Relaxed surfaces of ZnSi3N4O (C2/m)

Miller indices refer to the conventional cell with roughly a = 18.4 Å, b = 2.9 Å, c = 7.6 Å, beta = 101.0°. A slab's termination, or an adsorbate's site, needn't be the most stable one. Unless it was free, the lattice is the bulk crystal's, which may come from another functional.

A (100) slab (16 N, 4 O, 12 Si and 4 Zn atoms), relaxed in r2SCAN:
36
Lattice="2.9282 0 0 0 7.6309 0 0 0 31.4514" pbc="T T F"
Zn 0 1.223 7.395
O 1.464 2.38 7.796
N 0 7.118 8.125
Si 1.464 7.105 9.046
Si 1.464 2.536 9.474
N 0 3.366 9.889
N 1.464 0.924 10.09
N 1.464 5.741 10.106
Si 0 4.95 10.601
Si 1.464 0.717 11.806
N 0 4.733 12.311
N 0 7.544 12.313
N 1.464 2.298 12.529
Si 0 3.133 12.979
Si 0 6.14 13.329
N 1.464 6.13 14.282
O 0 3.325 14.61
Zn 1.464 4.268 15.44
Zn 1.464 7.035 16.011
O 0 0.347 16.842
N 1.464 5.173 17.169
Si 0 5.164 18.122
Si 0 0.54 18.473
N 1.464 1.374 18.922
N 0 3.759 19.138
N 0 6.571 19.14
Si 1.464 2.956 19.645
Si 0 6.353 20.85
N 1.464 5.562 21.346
N 1.464 2.748 21.361
N 0 0.306 21.562
Si 1.464 1.136 21.978
Si 1.464 4.198 22.406
N 0 4.185 23.327
O 1.464 1.292 23.655
Zn 0 2.45 24.056
